Relaxed structures: ZrNBr on SiH

In the stack, the two sheets are strained by up to about 3% to share a cell.

The stack (Br14H14N14Si14Zr14), relaxed in r2SCAN+rVV10:
70
Lattice="9.9259 0 0 -4.9629 8.5961 0 0 0 27.0005" pbc="T T F"
H 0 -0.001 6.975
H 6.38 1.228 6.975
H 2.837 2.456 6.974
H -0.71 3.682 6.973
H 5.673 4.912 6.975
H 2.128 6.141 6.973
H -1.419 7.369 6.974
Si 0 0 8.468
Si 6.38 1.228 8.467
Si 2.837 2.457 8.466
Si -0.709 3.683 8.464
Si 5.673 4.911 8.467
Si 2.127 6.141 8.464
Si -1.419 7.369 8.465
Si 4.253 0.819 9.246
Si 0.711 2.047 9.242
Si 7.091 3.273 9.245
Si 3.546 4.505 9.242
Si -0.001 5.73 9.234
Si -3.545 6.958 9.246
Si 2.835 8.188 9.245
H 4.252 0.819 10.739
H 0.716 2.046 10.734
H 7.091 3.27 10.737
H 3.547 4.509 10.734
H -0.004 5.728 10.723
H -3.547 6.956 10.739
H 2.833 8.19 10.737
Br 5.985 0.989 13.508
Br -0.406 2.218 13.517
Br 3.142 3.437 13.516
Br 6.689 4.679 13.511
Br 0.314 5.903 13.531
Br 3.859 7.125 13.511
Br -2.525 8.358 13.509
Zr 8.108 0.581 15.457
Zr 1.728 1.807 15.457
Zr 5.273 3.036 15.458
Zr -1.109 4.265 15.46
Zr 2.437 5.492 15.459
Zr 5.981 6.718 15.456
Zr -0.399 7.949 15.458
N 0.31 0.169 15.87
N 3.856 1.397 15.872
N 7.398 2.627 15.873
N 1.019 3.853 15.873
N 4.564 5.081 15.871
N -1.819 6.312 15.873
N 1.73 7.539 15.873
N 8.109 0.581 17.572
N 1.728 1.806 17.571
N 5.272 3.035 17.571
N -1.108 4.264 17.572
N 2.437 5.491 17.572
N 5.981 6.719 17.571
N -0.398 7.947 17.571
Zr 0.31 0.169 17.985
Zr 3.855 1.398 17.985
Zr 7.4 2.626 17.986
Zr 1.019 3.853 17.986
Zr 4.565 5.082 17.986
Zr -1.817 6.311 17.985
Zr 1.728 7.538 17.986
Br 5.982 0.988 19.929
Br -0.398 2.217 19.929
Br 3.147 3.444 19.929
Br 6.69 4.673 19.929
Br 0.31 5.9 19.929
Br 3.855 7.129 19.929
Br -2.526 8.357 19.929
